Relaxed surfaces of Mn2Pd3 (Cmcm)

Miller indices refer to the conventional cell with roughly a = 3.7 Å, b = 20.1 Å, c = 4.0 Å. A slab's termination, or an adsorbate's site, needn't be the most stable one. Unless it was free, the lattice is the bulk crystal's, which may come from another functional.

A (151) slab (20 Mn and 30 Pd atoms), relaxed in r2SCAN:
50
Lattice="5.47 0 0 0.8558 12.0402 0 0 0 23.3478" pbc="T T F"
Pd 5.581 8.309 7.144
Mn 4.142 10.622 7.149
Mn 1.741 1.061 7.178
Mn 5.704 3.489 7.183
Pd 1.481 5.834 7.199
Mn 4.243 5.989 7.236
Pd 2.834 8.347 7.169
Pd 1.388 10.747 7.226
Pd 4.431 1.042 7.258
Pd 2.935 3.458 7.256
Pd 0.525 1.966 9.43
Mn 3.259 1.98 9.427
Pd 4.521 4.346 9.4
Pd 3.039 6.764 9.414
Mn 1.591 9.127 9.36
Pd 4.334 9.222 9.44
Pd 2.867 11.604 9.43
Mn 5.602 11.585 9.419
Mn 1.777 4.448 9.454
Pd 5.782 6.828 9.451
Pd 2.001 2.801 11.642
Mn 4.529 7.594 11.631
Mn 0.737 0.444 11.688
Pd 3.473 0.428 11.673
Mn 4.736 2.902 11.716
Pd 0.531 5.222 11.655
Pd 3.264 5.274 11.693
Pd 1.794 7.695 11.705
Mn 3.058 10.052 11.659
Pd 5.793 10.067 11.674
Pd 4.932 1.274 13.907
Pd 0.757 3.732 13.934
Pd 3.483 3.668 13.896
Mn 2.019 6.048 13.893
Pd 4.745 6.15 13.948
Pd 3.271 8.53 13.917
Mn 6.007 8.516 13.921
Pd 1.784 10.932 13.917
Mn 4.52 10.951 13.929
Mn 2.205 1.369 13.987
Mn 5.023 4.507 16.112
Pd 2.314 4.662 16.149
Pd 0.861 7.038 16.092
Pd 4.834 9.454 16.09
Pd 3.264 11.789 16.122
Pd 0.962 2.149 16.179
Pd 3.685 2.187 16.204
Mn 3.562 7.007 16.165
Mn 2.055 9.435 16.169
Mn 5.98 11.914 16.199

A (001) slab (12 Mn and 18 Pd atoms), relaxed in r2SCAN:
30
Lattice="3.7203 0 0 -1.8601 9.9235 0 0 0 24.3049" pbc="T T F"
Pd 1.86 4.894 7.113
Mn 1.86 8.902 7.137
Pd 1.86 0.976 7.205
Mn 0 3.053 7.169
Pd 0 7.007 7.197
Mn 0 1.001 9.136
Pd 1.86 2.946 9.135
Pd 0 4.994 9.13
Mn 1.86 6.854 9.131
Pd 0 8.926 9.144
Pd 1.86 0.986 11.143
Mn 0 3.05 11.143
Pd 1.86 4.921 11.15
Pd 0 6.993 11.156
Mn 1.86 8.917 11.151
Pd 1.86 2.931 13.149
Mn 0 1.006 13.154
Pd 0 5.003 13.155
Mn 1.86 6.873 13.162
Pd 0 8.938 13.162
Pd 1.86 0.997 15.161
Mn 0 3.07 15.174
Pd 1.86 4.93 15.175
Pd 0 6.978 15.17
Mn 1.86 8.922 15.169
Pd 1.86 2.916 17.108
Mn 1.86 6.871 17.135
Pd 0 8.948 17.1
Mn 0 1.021 17.168
Pd 0 5.03 17.192

A (010) slab (8 Mn and 12 Pd atoms), relaxed in r2SCAN:
20
Lattice="3.7203 0 0 0 4.01 0 0 0 32.1474" pbc="T T F"
Mn 0 3.007 7.143
Pd 1.86 1.002 7.207
Pd 1.86 3.007 9.07
Mn 0 1.002 9.192
Pd 1.86 1.002 11.073
Pd 0 3.007 11.153
Mn 1.86 3.007 13.023
Pd 0 1.002 13.145
Mn 1.86 1.002 15.073
Pd 0 3.007 15.085
Pd 0 1.002 17.062
Mn 1.86 3.007 17.075
Pd 0 3.007 19.003
Mn 1.86 1.002 19.125
Pd 0 1.002 20.995
Pd 1.86 3.007 21.074
Mn 0 3.007 22.955
Pd 1.86 1.002 23.078
Pd 1.86 3.007 24.941
Mn 0 1.002 25.003

A (131) slab (20 Mn and 30 Pd atoms), relaxed in r2SCAN:
50
Lattice="5.47 0 0 -1.6745 10.7337 0 0 0 26.3899" pbc="T T F"
Pd 1.392 1.305 7.345
Mn 4.174 1.38 7.263
Mn -1.332 9.651 7.646
Pd 1.394 9.799 7.694
Pd 0.121 7.415 8.122
Pd 2.843 7.454 8.14
Pd 1.52 5.029 8.669
Mn 4.274 5.164 8.676
Mn 0.284 2.78 9.17
Pd 3.02 2.761 9.153
Mn 1.816 0.357 9.689
Pd 4.551 0.384 9.677
Mn 1.599 8.671 10.129
Pd -1.134 8.78 10.183
Pd 0.321 6.44 10.682
Pd 3.051 6.37 10.66
Pd 4.512 4.011 11.168
Mn 1.774 4.13 11.188
Pd 0.526 1.692 11.689
Mn 3.263 1.712 11.678
Pd 0.321 10.073 12.195
Mn 3.061 10.059 12.176
Mn -0.944 7.648 12.661
Pd 1.792 7.76 12.717
Pd 0.532 5.335 13.177
Pd 3.263 5.399 13.212
Pd 2.003 2.973 13.672
Mn 4.739 3.086 13.729
Mn 0.734 0.675 14.214
Pd 3.475 0.661 14.195
Mn 0.533 9.021 14.711
Pd 3.269 9.042 14.701
Mn 2.021 6.604 15.202
Pd -0.716 6.723 15.221
Pd 3.474 4.294 15.708
Pd 0.744 4.364 15.729
Pd 4.929 1.954 16.207
Mn 2.197 2.063 16.261
Pd -0.756 10.349 16.713
Mn 1.98 10.377 16.7
Pd 0.776 7.972 17.236
Mn 3.511 7.953 17.22
Mn -0.479 5.57 17.713
Pd 2.275 5.704 17.72
Pd 0.952 3.28 18.25
Pd 3.674 3.319 18.268
Pd 2.401 0.935 18.696
Mn 5.128 1.083 18.744
Pd 2.403 9.428 19.045
Mn -0.378 9.354 19.126
